Relaxed point defects in PbSn2O6 (Pbcn)

Each is one defect in a periodic cell, named by the atoms that it adds and removes. Nearby atoms may have rearranged, and its site needn't be the most stable one. Unless it was free, the lattice is the bulk crystal's, which may come from another functional.

One O vacancy (O95Pb16Sn32, charge +2), loosely relaxed in r2SCAN:
143
Lattice="0 -11.6467 0 0 -5.8233 10.6173 -14.5011 0 0" pbc="T T T"
O -1.34 -9.299 0.292
O -5.91 -6.386 0.28
O -1.379 -3.46 0.271
O -5.898 -0.551 0.293
O -6.078 -9.355 0.417
O -1.164 -6.461 0.444
O -6.087 -3.533 0.421
O -10.983 -9.369 0.513
O -10.772 -6.432 0.49
O -10.996 -3.554 0.527
O -10.785 -0.64 0.512
O -1.152 -0.642 0.477
Sn -4.796 -10.691 1.244
Sn -2.512 -1.969 1.216
Sn -2.46 -7.791 1.253
Pb -7.251 -7.683 1.329
Sn -4.823 -4.89 1.25
Pb -0.022 -4.754 1.324
Pb -7.258 -1.848 1.322
Sn -9.694 -10.692 1.381
Pb -14.487 -10.587 1.358
Sn -12.042 -7.731 1.355
Sn -9.686 -4.844 1.397
Sn -12.048 -1.947 1.42
O -3.498 -9.407 2.146
O -3.557 -3.569 2.134
O -3.696 -12.272 2.158
O -8.439 -9.352 2.243
O -3.732 -6.486 2.152
O -13.311 -6.423 2.242
O -8.427 -3.503 2.247
O -13.287 -12.235 2.354
O -8.613 -12.184 2.373
O -13.101 -9.266 2.393
O -8.564 -6.331 2.358
O -13.196 -3.423 2.403
O -5.895 -11.098 2.938
O -1.324 -8.223 2.936
O -1.386 -2.442 2.874
O -5.901 -5.285 2.957
O -6.071 -8.134 3.068
O -10.9 -7.967 3.092
O -1.186 -5.222 3.069
O -6.068 -2.285 3.061
O -10.787 -10.989 3.159
O -1.019 -10.996 3.208
O -10.746 -5.141 3.164
O -10.977 -2.261 3.166
Pb -0.088 -12.89 3.93
Sn -4.794 -12.599 3.896
Sn -2.452 -9.707 3.901
Sn -4.798 -6.8 3.907
Sn -2.498 -3.906 3.888
Pb -7.251 -9.8 3.979
Sn -11.826 -9.5 3.971
Pb -0.002 -6.887 3.967
Pb -7.233 -3.948 3.974
Sn -9.706 -12.608 4.069
Sn -9.641 -6.698 4.064
Sn -12.031 -3.864 4.064
O -3.486 -13.896 4.776
O -3.701 -11.019 4.807
O -3.495 -8.105 4.799
O -3.724 -5.206 4.812
O -8.428 -13.938 4.902
O -8.438 -8.112 4.879
O -13.32 -5.212 4.892
O -13.127 -13.958 5.018
O -8.627 -11.092 5.017
O -13.155 -8.299 5.006
O -8.575 -5.242 5.054
O -1.307 -3.417 5.537
O -5.905 -12.191 5.582
O -1.307 -9.285 5.596
O -5.896 -6.385 5.6
O -1.085 -12.241 5.721
O -6.079 -9.353 5.719
O -1.159 -6.456 5.726
O -6.055 -3.517 5.715
O -10.859 -12.24 5.785
O -10.993 -9.399 5.817
O -10.781 -6.473 5.802
O -10.991 -3.548 5.833
Sn -2.454 -13.61 6.547
Sn -4.804 -10.697 6.547
Pb -7.238 -13.509 6.636
Sn -2.467 -7.768 6.563
Pb -7.262 -7.683 6.63
Sn -4.802 -4.872 6.555
Pb -0.007 -4.768 6.635
Sn -12.041 -13.599 6.741
Sn -9.703 -10.707 6.727
Sn -12.049 -7.775 6.721
Sn -9.715 -4.865 6.734
Pb -0.139 -10.546 6.805
O -3.496 -15.223 7.431
O -3.723 -12.303 7.436
O -3.509 -9.396 7.431
O -13.366 -12.22 7.503
O -8.433 -9.359 7.544
O -13.344 -6.462 7.546
O -3.727 -6.466 7.461
O -8.434 -15.172 7.555
O -13.167 -15.095 7.688
O -8.622 -12.222 7.656
O -13.148 -9.314 7.662
O -8.618 -6.384 7.674
O -1.33 -14.033 8.226
O -5.903 -11.112 8.238
O -1.321 -8.25 8.228
O -5.916 -5.273 8.239
O -6.064 -13.954 8.373
O -6.077 -8.122 8.369
O -1.18 -5.226 8.38
O -10.999 -13.901 8.491
O -1.273 -11.095 8.455
O -10.787 -11.012 8.466
O -10.996 -8.107 8.469
O -10.792 -5.193 8.474
Sn -2.46 -15.523 9.21
Sn -4.793 -12.611 9.205
Sn -2.518 -9.689 9.225
Sn -4.821 -6.764 9.2
Pb -7.255 -15.611 9.292
Pb -0.016 -12.739 9.313
Pb -7.241 -9.791 9.285
Pb -0.019 -6.889 9.311
Sn -12.047 -15.532 9.378
Sn -9.696 -12.601 9.37
Sn -12.037 -9.703 9.39
Sn -9.715 -6.794 9.369
O -3.729 -16.833 10.105
O -3.506 -13.917 10.098
O -3.754 -11.013 10.115
O -3.544 -8.078 10.08
O -13.324 -16.869 10.23
O -8.433 -13.947 10.206
O -13.354 -11.033 10.184
O -8.437 -8.127 10.199
O -8.601 -16.935 10.317
O -13.167 -14.028 10.33
O -8.601 -11.089 10.314
O -13.164 -8.197 10.347

One O vacancy (O95Pb16Sn32, charge +1, atomic moments summing to 0.9 μB), loosely relaxed in r2SCAN:
143
Lattice="0 -11.6467 0 0 -5.8233 10.6173 -14.5011 0 0" pbc="T T T"
O -1.346 -9.296 0.287
O -5.911 -6.384 0.275
O -1.376 -3.461 0.264
O -5.896 -0.553 0.289
O -6.079 -9.357 0.419
O -1.165 -6.457 0.434
O -6.087 -3.533 0.421
O -10.98 -9.372 0.521
O -10.768 -6.439 0.5
O -10.99 -3.552 0.536
O -10.778 -0.64 0.52
O -1.155 -0.642 0.475
Sn -4.793 -10.693 1.241
Sn -2.459 -7.785 1.242
Sn -4.818 -4.89 1.242
Sn -2.505 -1.973 1.211
Pb -7.252 -7.682 1.329
Pb -0.018 -4.754 1.322
Pb -7.257 -1.847 1.325
Sn -9.697 -10.693 1.391
Pb -14.493 -10.586 1.36
Sn -12.047 -7.736 1.364
Sn -9.69 -4.847 1.403
Sn -12.05 -1.942 1.43
O -3.701 -12.277 2.15
O -3.506 -9.401 2.137
O -3.738 -6.484 2.144
O -3.559 -3.57 2.128
O -8.438 -9.352 2.244
O -13.312 -6.424 2.242
O -8.425 -3.507 2.246
O -13.287 -12.231 2.351
O -8.609 -12.184 2.379
O -13.104 -9.266 2.401
O -8.568 -6.335 2.363
O -13.191 -3.423 2.407
O -5.898 -11.1 2.933
O -1.334 -8.214 2.924
O -5.907 -5.283 2.947
O -1.387 -2.442 2.871
O -6.078 -8.132 3.068
O -10.908 -7.98 3.107
O -1.188 -5.223 3.067
O -6.071 -2.285 3.063
O -10.785 -10.989 3.168
O -1.034 -10.987 3.202
O -10.746 -5.144 3.169
O -10.972 -2.263 3.171
Pb -0.088 -12.877 3.942
Sn -4.791 -12.599 3.893
Sn -2.459 -9.695 3.897
Sn -4.805 -6.793 3.899
Sn -2.495 -3.905 3.883
Pb -7.251 -9.802 3.979
Sn -11.848 -9.515 3.989
Pb -0.007 -6.891 3.972
Pb -7.236 -3.951 3.975
Sn -9.709 -12.608 4.073
Sn -9.649 -6.704 4.069
Sn -12.034 -3.866 4.071
O -3.499 -13.904 4.772
O -3.713 -11.013 4.798
O -3.518 -8.095 4.789
O -3.734 -5.2 4.804
O -8.427 -13.938 4.901
O -8.437 -8.112 4.881
O -13.318 -5.217 4.891
O -13.121 -13.972 5.026
O -8.624 -11.094 5.021
O -13.158 -8.295 5.021
O -8.576 -5.247 5.055
O -1.316 -3.425 5.535
O -5.908 -12.19 5.579
O -1.337 -9.259 5.576
O -5.904 -6.38 5.596
O -1.114 -12.262 5.717
O -6.082 -9.355 5.72
O -1.169 -6.443 5.726
O -6.059 -3.519 5.717
O -10.848 -12.247 5.792
O -10.986 -9.398 5.824
O -10.776 -6.477 5.812
O -10.98 -3.555 5.837
Sn -2.457 -13.611 6.543
Sn -4.801 -10.697 6.545
Pb -7.238 -13.507 6.637
Sn -2.469 -7.768 6.551
Pb -7.26 -7.683 6.631
Sn -4.802 -4.873 6.552
Pb -0.009 -4.766 6.638
Sn -12.036 -13.61 6.746
Sn -9.706 -10.709 6.731
Pb -0.09 -10.548 6.739
Sn -12.047 -7.777 6.735
Sn -9.712 -4.87 6.738
O -3.503 -15.224 7.428
O -3.732 -12.304 7.434
O -3.518 -9.392 7.43
O -13.349 -12.246 7.507
O -8.431 -9.361 7.544
O -13.341 -6.456 7.546
O -3.732 -6.468 7.454
O -8.429 -15.175 7.553
O -13.158 -15.105 7.694
O -8.62 -12.223 7.661
O -13.13 -9.293 7.689
O -8.61 -6.381 7.68
O -1.338 -14.036 8.223
O -5.907 -11.111 8.235
O -1.327 -8.239 8.22
O -5.914 -5.274 8.24
O -6.067 -13.951 8.376
O -1.243 -11.078 8.421
O -6.079 -8.12 8.372
O -1.182 -5.227 8.386
O -10.988 -13.911 8.498
O -10.779 -11.01 8.475
O -10.979 -8.099 8.482
O -10.783 -5.191 8.483
Sn -2.458 -15.521 9.205
Sn -4.792 -12.607 9.201
Sn -2.497 -9.697 9.207
Sn -4.814 -6.767 9.197
Pb -7.253 -15.612 9.292
Pb -0.012 -12.729 9.298
Pb -7.242 -9.792 9.286
Pb -0.017 -6.893 9.307
Sn -12.048 -15.534 9.387
Sn -9.698 -12.602 9.375
Sn -12.034 -9.696 9.396
Sn -9.71 -6.789 9.377
O -3.731 -16.832 10.101
O -3.513 -13.916 10.093
O -3.751 -11.009 10.105
O -3.54 -8.085 10.073
O -13.324 -16.871 10.231
O -8.431 -13.946 10.206
O -13.343 -11.031 10.189
O -8.431 -8.126 10.203
O -8.596 -16.933 10.327
O -13.165 -14.03 10.336
O -8.599 -11.091 10.32
O -13.159 -8.191 10.358

One Pb vacancy (O96Pb15Sn32, charge -4), loosely relaxed in r2SCAN:
143
Lattice="0 -11.6467 0 0 -5.8233 10.6173 -14.5011 0 0" pbc="T T T"
O -1.274 -9.075 0.108
O -5.928 -6.347 0.261
O -1.373 -3.462 0.29
O -5.929 -0.527 0.252
O -6.088 -9.352 0.424
O -6.092 -3.542 0.433
O -1.315 -0.562 0.398
O -10.965 -9.391 0.523
O -1.225 -6.355 0.455
O -10.978 -3.569 0.525
O -10.677 -0.7 0.549
O -10.768 -6.507 0.558
Sn -4.782 -10.694 1.231
Sn -2.414 -7.843 1.209
Sn -4.77 -4.88 1.231
Sn -2.434 -1.922 1.245
Pb -7.25 -7.666 1.327
Pb 0 -4.721 1.326
Pb -7.25 -1.843 1.327
Sn -9.72 -10.697 1.421
Sn -12.089 -7.846 1.443
Sn -9.73 -4.882 1.424
Sn -12.067 -1.922 1.41
O -3.827 -12.348 2.102
O -3.536 -9.39 2.129
O -3.732 -6.506 2.098
O -3.525 -3.568 2.132
O -8.413 -9.357 2.228
O -13.276 -6.358 2.201
O -8.408 -3.546 2.222
O -13.162 -12.205 2.282
O -8.571 -12.179 2.401
O -8.571 -6.35 2.395
O -13.131 -3.462 2.366
O -13.227 -9.083 2.541
O -5.921 -11.092 2.927
O -5.881 -5.288 2.932
O -1.325 -2.404 2.909
O -1.366 -11.156 3.05
O -1.451 -8.113 2.994
O -6.079 -8.112 3.076
O -1.139 -5.219 3.075
O -6.091 -2.289 3.081
O -10.721 -10.962 3.211
O -10.908 -8.076 3.185
O -10.75 -5.152 3.206
O -10.918 -2.298 3.157
Pb 0.001 -12.526 3.805
Sn -4.796 -12.591 3.893
Sn -2.397 -9.737 3.877
Pb -14.423 -6.967 3.896
Sn -4.741 -6.806 3.882
Sn -2.418 -3.876 3.866
Pb -7.264 -9.799 3.983
Pb -7.24 -3.987 3.969
Sn -9.728 -12.601 4.077
Sn -12.078 -9.666 4.053
Sn -9.706 -6.768 4.087
Sn -12.062 -3.827 4.069
O -3.528 -13.92 4.761
O -3.772 -10.993 4.79
O -3.532 -8.139 4.82
O -3.717 -5.181 4.766
O -8.426 -13.948 4.884
O -8.404 -8.109 4.897
O -13.303 -5.223 4.86
O -13.161 -13.965 4.994
O -13.292 -11.011 4.953
O -8.583 -5.279 5.046
O -8.589 -11.119 5.059
O -13.135 -8.162 5.099
O -5.919 -12.198 5.587
O -1.336 -9.328 5.621
O -1.152 -6.483 5.649
O -5.883 -6.376 5.569
O -1.384 -3.518 5.593
O -1.133 -12.299 5.708
O -6.095 -9.362 5.733
O -6.078 -3.542 5.721
O -10.964 -9.372 5.832
O -10.981 -3.557 5.826
O -10.77 -12.316 5.853
O -10.753 -6.483 5.86
Sn -2.446 -13.603 6.498
Sn -4.784 -10.684 6.542
Sn -2.399 -7.796 6.549
Sn -4.766 -4.873 6.534
Pb -7.27 -13.494 6.629
Pb -7.233 -7.672 6.639
Pb 0 -4.837 6.598
Sn -12.105 -13.619 6.722
Sn -9.735 -10.699 6.738
Pb 0 -10.66 6.674
Sn -9.719 -4.865 6.728
Sn -12.057 -7.785 6.771
O -3.541 -15.189 7.44
O -3.748 -12.3 7.411
O -3.524 -9.378 7.447
O -3.729 -6.49 7.418
O -8.41 -15.188 7.537
O -13.169 -15.15 7.65
O -13.35 -12.306 7.624
O -8.426 -9.366 7.552
O -13.369 -6.479 7.56
O -8.617 -12.201 7.705
O -13.122 -9.341 7.682
O -8.58 -6.376 7.685
O -1.366 -13.98 8.167
O -5.922 -11.099 8.223
O -5.912 -5.291 8.211
O -1.338 -8.139 8.276
O -1.215 -5.185 8.316
O -10.966 -13.964 8.446
O -6.097 -13.928 8.37
O -1.203 -11.045 8.408
O -6.075 -8.121 8.385
O -10.787 -11.008 8.504
O -10.971 -8.101 8.506
O -10.733 -5.174 8.477
Sn -2.424 -15.481 9.213
Sn -4.797 -12.586 9.182
Sn -2.439 -9.648 9.203
Sn -4.773 -6.773 9.193
Pb -7.239 -15.621 9.287
Pb -7.263 -9.809 9.302
Sn -12.103 -15.561 9.391
Pb -0.078 -12.789 9.375
Sn -9.762 -12.632 9.39
Sn -12.081 -9.701 9.406
Sn -9.707 -6.771 9.375
Pb -0.005 -6.702 9.464
O -3.775 -16.785 10.061
O -3.593 -13.894 10.082
O -3.755 -10.971 10.064
O -3.578 -8.114 10.111
O -13.143 -16.975 10.212
O -8.419 -13.936 10.193
O -13.366 -11.04 10.192
O -8.409 -8.113 10.189
O -8.584 -16.916 10.34
O -13.046 -13.934 10.272
O -8.624 -11.112 10.337
O -13.17 -8.224 10.36

One Pb vacancy (O96Pb15Sn32, charge -3, atomic moments summing to 0.8 μB), loosely relaxed in r2SCAN:
143
Lattice="0 -11.6467 0 0 -5.8233 10.6173 -14.5011 0 0" pbc="T T T"
O -1.28 -9.087 0.115
O -5.926 -6.349 0.26
O -1.36 -3.449 0.278
O -5.925 -0.534 0.256
O -6.087 -9.35 0.421
O -1.222 -6.354 0.443
O -6.086 -3.539 0.429
O -1.295 -0.552 0.431
O -10.977 -9.397 0.533
O -10.986 -3.572 0.529
O -10.692 -0.692 0.543
O -10.768 -6.505 0.554
Sn -4.789 -10.696 1.228
Sn -2.417 -7.832 1.202
Sn -4.774 -4.881 1.231
Sn -2.444 -1.931 1.245
Pb -7.25 -7.667 1.327
Pb 0 -4.724 1.327
Pb -7.251 -1.847 1.328
Sn -9.716 -10.698 1.424
Sn -12.087 -7.834 1.449
Sn -9.726 -4.884 1.423
Sn -12.059 -1.93 1.41
O -3.813 -12.34 2.109
O -3.528 -9.396 2.121
O -3.731 -6.504 2.101
O -3.516 -3.571 2.129
O -13.196 -12.202 2.245
O -8.415 -9.355 2.231
O -13.275 -6.351 2.21
O -8.416 -3.543 2.226
O -8.577 -12.183 2.398
O -8.571 -6.352 2.395
O -13.144 -3.449 2.379
O -13.228 -9.078 2.545
O -5.918 -11.093 2.926
O -5.884 -5.282 2.931
O -1.329 -2.393 2.917
O -1.442 -8.125 2.984
O -1.374 -11.185 3.082
O -6.076 -8.114 3.073
O -1.14 -5.219 3.076
O -6.089 -2.293 3.077
O -10.735 -10.97 3.204
O -10.91 -8.074 3.189
O -10.748 -5.158 3.203
O -10.937 -2.289 3.166
Pb -14.441 -12.606 3.831
Sn -4.801 -12.595 3.891
Sn -2.434 -9.701 3.879
Pb -14.425 -6.963 3.904
Sn -4.756 -6.794 3.882
Sn -2.421 -3.88 3.872
Pb -7.261 -9.799 3.983
Pb -7.245 -3.984 3.971
Sn -9.726 -12.599 4.077
Sn -12.071 -9.66 4.056
Sn -9.7 -6.77 4.089
Sn -12.053 -3.847 4.069
O -3.528 -13.921 4.759
O -3.76 -10.993 4.78
O -3.542 -8.123 4.819
O -3.717 -5.181 4.771
O -8.427 -13.946 4.886
O -13.301 -11.019 4.931
O -8.404 -8.111 4.901
O -13.301 -5.228 4.877
O -13.154 -13.988 5.01
O -8.587 -5.278 5.048
O -8.592 -11.115 5.054
O -13.145 -8.167 5.111
O -5.914 -12.195 5.584
O -1.346 -9.325 5.604
O -5.888 -6.371 5.573
O -1.372 -3.509 5.591
O -1.147 -12.286 5.655
O -6.089 -9.36 5.73
O -1.144 -6.486 5.664
O -6.078 -3.536 5.719
O -10.971 -9.374 5.836
O -10.981 -3.559 5.83
O -10.772 -12.312 5.85
O -10.757 -6.48 5.862
Sn -2.449 -13.602 6.495
Sn -4.785 -10.683 6.538
Sn -2.414 -7.789 6.545
Sn -4.772 -4.869 6.536
Pb -7.27 -13.493 6.628
Pb -7.234 -7.673 6.64
Pb -0.001 -4.832 6.609
Sn -12.084 -13.617 6.729
Sn -9.731 -10.697 6.736
Pb -14.497 -10.647 6.659
Sn -9.717 -4.867 6.732
Sn -12.053 -7.783 6.775
O -3.534 -15.19 7.436
O -3.741 -12.297 7.407
O -3.522 -9.377 7.442
O -3.728 -6.484 7.422
O -8.415 -15.186 7.54
O -13.357 -12.309 7.6
O -8.426 -9.361 7.553
O -13.355 -6.468 7.603
O -13.16 -15.149 7.664
O -8.613 -12.197 7.701
O -13.131 -9.333 7.685
O -8.583 -6.374 7.689
O -1.359 -13.98 8.161
O -5.917 -11.097 8.221
O -5.91 -5.285 8.217
O -1.342 -8.155 8.264
O -1.207 -5.193 8.335
O -6.096 -13.929 8.367
O -1.201 -11.045 8.386
O -6.073 -8.119 8.383
O -10.959 -13.952 8.453
O -10.788 -11.009 8.5
O -10.97 -8.1 8.509
O -10.743 -5.174 8.487
Sn -2.431 -15.48 9.212
Sn -4.8 -12.587 9.179
Sn -2.445 -9.663 9.2
Sn -4.777 -6.771 9.193
Pb -7.243 -15.619 9.287
Pb -7.258 -9.806 9.3
Sn -12.075 -15.533 9.391
Pb -0.07 -12.777 9.362
Sn -9.747 -12.621 9.391
Sn -12.076 -9.702 9.401
Sn -9.702 -6.773 9.38
Pb -0.049 -6.764 9.443
O -3.766 -16.792 10.067
O -3.589 -13.892 10.078
O -3.753 -10.975 10.066
O -3.559 -8.105 10.102
O -13.143 -16.993 10.183
O -8.422 -13.938 10.197
O -13.365 -11.037 10.19
O -8.411 -8.117 10.193
O -8.587 -16.916 10.341
O -13.059 -13.945 10.281
O -8.62 -11.106 10.337
O -13.168 -8.213 10.353

One Sn vacancy (O96Pb16Sn31, charge -4), loosely relaxed in r2SCAN:
143
Lattice="0 -11.6467 0 0 -5.8233 10.6173 -14.5011 0 0" pbc="T T T"
O -1.382 -9.292 0.286
O -5.895 -6.364 0.277
O -1.335 -3.459 0.283
O -5.888 -0.547 0.262
O -6.074 -9.349 0.398
O -1.177 -6.437 0.404
O -6.059 -3.522 0.407
O -1.175 -0.579 0.404
O -10.997 -9.404 0.5
O -10.773 -6.488 0.522
O -10.962 -3.555 0.541
O -10.759 -0.675 0.5
Sn -4.8 -10.699 1.23
Sn -2.459 -7.782 1.221
Sn -4.774 -4.859 1.233
Sn -2.412 -1.944 1.244
Pb -7.263 -7.673 1.327
Pb -7.244 -1.852 1.327
Pb -14.433 -10.531 1.381
Sn -9.717 -4.899 1.42
Pb -14.495 -4.777 1.364
Sn -9.752 -10.698 1.459
Sn -12.043 -7.854 1.495
Sn -12.03 -1.936 1.452
O -3.739 -12.314 2.124
O -3.563 -9.377 2.124
O -3.736 -6.466 2.118
O -3.49 -3.565 2.132
O -13.404 -12.316 2.18
O -8.384 -9.368 2.206
O -8.404 -3.551 2.204
O -13.271 -6.371 2.251
O -8.519 -12.205 2.365
O -13.403 -9.071 2.369
O -8.543 -6.339 2.392
O -13.142 -3.463 2.374
O -5.892 -11.104 2.936
O -5.889 -5.259 2.931
O -1.244 -11.028 3.041
O -1.474 -8.122 2.971
O -1.332 -2.353 2.957
O -10.774 -11.123 3.087
O -6.065 -8.118 3.06
O -10.913 -8.042 3.104
O -1.148 -5.234 3.093
O -6.048 -2.325 3.068
O -10.728 -5.145 3.188
O -10.966 -2.307 3.183
Sn -4.792 -12.621 3.896
Sn -2.489 -9.688 3.883
Pb -14.369 -7.074 3.949
Sn -4.798 -6.771 3.887
Sn -2.416 -3.885 3.898
Pb -14.487 -12.653 4.013
Sn -9.756 -12.54 4.046
Pb -7.275 -9.807 3.979
Pb -7.286 -3.98 3.974
Sn -9.743 -6.828 4.062
Sn -12.046 -3.889 4.064
O -8.437 -13.921 4.849
O -3.525 -13.939 4.791
O -3.756 -11.011 4.778
O -3.588 -8.101 4.808
O -3.74 -5.167 4.781
O -13.316 -11.167 4.899
O -8.362 -8.093 4.869
O -13.295 -5.266 4.861
O -13.177 -14.087 5.032
O -8.597 -5.301 5.028
O -8.557 -11.124 5.063
O -13.417 -8.297 5.272
O -5.886 -12.217 5.602
O -1.472 -9.34 5.612
O -5.905 -6.364 5.591
O -1.363 -3.502 5.622
O -1.228 -12.272 5.745
O -6.074 -9.37 5.723
O -1.197 -6.448 5.659
O -6.102 -3.528 5.724
O -10.784 -6.46 5.823
O -10.978 -3.576 5.824
O -10.717 -12.352 5.873
O -10.872 -9.306 5.92
Sn -4.782 -10.691 6.55
Pb -14.386 -10.513 6.515
Sn -2.446 -7.768 6.528
Sn -4.802 -4.855 6.54
Sn -2.448 -13.613 6.553
Pb -7.308 -13.476 6.615
Pb -7.254 -7.69 6.636
Pb -14.469 -4.851 6.59
Sn -12.061 -13.615 6.694
Sn -9.756 -10.666 6.714
Sn -12.034 -7.876 6.655
Sn -9.727 -4.891 6.711
O -3.731 -12.293 7.449
O -3.73 -6.456 7.43
O -8.429 -15.187 7.521
O -3.539 -15.196 7.457
O -13.301 -12.274 7.545
O -3.55 -9.357 7.469
O -8.387 -9.365 7.555
O -13.273 -6.449 7.571
O -13.163 -15.128 7.659
O -8.597 -12.163 7.706
O -8.588 -6.367 7.687
O -13.172 -9.277 7.772
O -5.894 -11.089 8.247
O -5.898 -5.262 8.245
O -1.37 -13.977 8.27
O -1.116 -10.972 8.321
O -1.368 -8.131 8.251
O -6.103 -13.925 8.362
O -6.061 -8.103 8.378
O -1.167 -5.2 8.357
O -10.962 -13.923 8.451
O -10.772 -10.992 8.523
O -10.991 -8.063 8.513
O -10.754 -5.15 8.486
Sn -2.432 -15.511 9.199
Sn -4.802 -12.6 9.193
Sn -2.415 -9.685 9.182
Sn -4.769 -6.777 9.194
Pb -7.278 -15.615 9.285
Pb -14.473 -12.651 9.266
Pb -7.259 -9.794 9.292
Pb -14.459 -6.86 9.3
Sn -12.052 -15.487 9.362
Sn -9.739 -12.594 9.379
Sn -12.034 -9.662 9.408
Sn -9.716 -6.769 9.376
O -3.726 -16.816 10.086
O -3.545 -13.912 10.091
O -3.715 -10.991 10.085
O -3.507 -8.088 10.107
O -13.328 -16.821 10.189
O -8.423 -13.926 10.183
O -13.329 -10.998 10.226
O -8.4 -8.102 10.18
O -8.613 -16.91 10.348
O -13.116 -13.956 10.298
O -8.589 -11.107 10.345
O -13.144 -8.173 10.375

One Sn vacancy (O96Pb16Sn31, charge -3, atomic moments summing to 0.8 μB), loosely relaxed in r2SCAN:
143
Lattice="0 -11.6467 0 0 -5.8233 10.6173 -14.5011 0 0" pbc="T T T"
O -1.382 -9.291 0.281
O -5.896 -6.367 0.277
O -1.338 -3.456 0.28
O -5.89 -0.549 0.266
O -6.076 -9.35 0.402
O -1.173 -6.441 0.406
O -6.061 -3.524 0.408
O -1.17 -0.584 0.414
O -11 -9.407 0.504
O -10.775 -6.489 0.523
O -10.967 -3.56 0.543
O -10.762 -0.672 0.506
Sn -4.802 -10.699 1.231
Sn -2.463 -7.781 1.22
Sn -4.78 -4.862 1.235
Sn -2.425 -1.945 1.24
Pb -7.259 -7.675 1.329
Pb -7.244 -1.854 1.328
Pb -14.44 -10.53 1.366
Sn -9.714 -4.898 1.421
Pb -14.5 -4.774 1.355
Sn -12.032 -1.942 1.444
Sn -9.743 -10.696 1.455
Sn -12.04 -7.852 1.487
O -3.734 -12.307 2.129
O -3.557 -9.38 2.124
O -3.735 -6.467 2.122
O -3.493 -3.566 2.132
O -13.382 -12.299 2.198
O -8.392 -9.364 2.216
O -13.273 -6.376 2.244
O -8.407 -3.55 2.211
O -8.528 -12.206 2.366
O -13.389 -9.087 2.369
O -8.55 -6.346 2.391
O -13.149 -3.457 2.375
O -5.893 -11.104 2.937
O -5.89 -5.261 2.933
O -1.336 -2.359 2.946
O -1.463 -8.134 2.966
O -10.775 -11.112 3.098
O -1.218 -11.024 3.059
O -6.066 -8.119 3.063
O -10.926 -8.037 3.113
O -1.148 -5.232 3.09
O -6.05 -2.322 3.069
O -10.734 -5.147 3.188
O -10.966 -2.298 3.179
Sn -4.793 -12.619 3.896
Sn -2.492 -9.689 3.883
Pb -14.386 -7.05 3.934
Sn -4.798 -6.771 3.889
Sn -2.423 -3.886 3.895
Pb -14.497 -12.665 3.991
Sn -9.744 -12.548 4.049
Pb -7.27 -9.804 3.98
Pb -7.281 -3.98 3.976
Sn -9.737 -6.825 4.063
Sn -12.044 -3.881 4.061
O -3.514 -13.93 4.788
O -3.747 -11.013 4.783
O -3.578 -8.101 4.807
O -3.734 -5.172 4.786
O -8.438 -13.924 4.858
O -13.312 -11.078 4.891
O -8.374 -8.101 4.878
O -13.298 -5.257 4.862
O -13.158 -14.038 5.022
O -8.599 -5.3 5.029
O -8.567 -11.118 5.057
O -13.409 -8.307 5.266
O -5.889 -12.213 5.599
O -1.46 -9.339 5.611
O -5.903 -6.364 5.591
O -1.35 -3.493 5.61
O -1.191 -12.269 5.739
O -6.074 -9.368 5.723
O -1.178 -6.464 5.661
O -6.097 -3.526 5.721
O -10.785 -6.464 5.824
O -10.981 -3.576 5.824
O -10.739 -12.336 5.861
O -10.883 -9.309 5.907
Sn -2.443 -13.609 6.548
Sn -4.785 -10.692 6.549
Sn -2.453 -7.769 6.531
Sn -4.801 -4.855 6.541
Pb -7.299 -13.48 6.618
Pb -14.429 -10.507 6.569
Pb -7.252 -7.687 6.635
Pb -14.475 -4.844 6.594
Sn -12.044 -13.622 6.709
Sn -9.75 -10.671 6.714
Sn -12.022 -7.865 6.675
Sn -9.722 -4.891 6.712
O -3.53 -15.197 7.449
O -3.725 -12.292 7.445
O -3.728 -6.456 7.433
O -8.431 -15.186 7.525
O -13.309 -12.267 7.518
O -3.547 -9.36 7.465
O -8.394 -9.365 7.555
O -13.284 -6.461 7.559
O -13.159 -15.128 7.658
O -8.604 -12.171 7.699
O -8.59 -6.37 7.688
O -13.163 -9.282 7.765
O -5.895 -11.091 8.245
O -1.363 -8.147 8.246
O -5.899 -5.262 8.243
O -1.361 -13.982 8.261
O -1.135 -10.986 8.34
O -6.099 -13.928 8.363
O -6.064 -8.106 8.377
O -1.168 -5.204 8.356
O -10.964 -13.924 8.461
O -10.775 -10.998 8.515
O -10.987 -8.07 8.516
O -10.76 -5.16 8.482
Sn -2.438 -15.512 9.196
Sn -4.802 -12.6 9.193
Sn -2.433 -9.682 9.189
Sn -4.777 -6.773 9.194
Pb -7.275 -15.615 9.286
Pb -14.474 -12.662 9.268
Pb -7.257 -9.795 9.292
Pb -14.471 -6.867 9.301
Sn -12.049 -15.497 9.364
Sn -9.731 -12.596 9.382
Sn -12.029 -9.672 9.411
Sn -9.712 -6.77 9.38
O -3.727 -16.817 10.087
O -3.542 -13.912 10.088
O -3.719 -10.995 10.088
O -3.511 -8.083 10.103
O -13.327 -16.833 10.186
O -8.424 -13.93 10.188
O -13.331 -11.006 10.218
O -8.404 -8.107 10.185
O -8.614 -16.91 10.347
O -13.12 -13.966 10.299
O -8.592 -11.105 10.344
O -13.146 -8.178 10.37
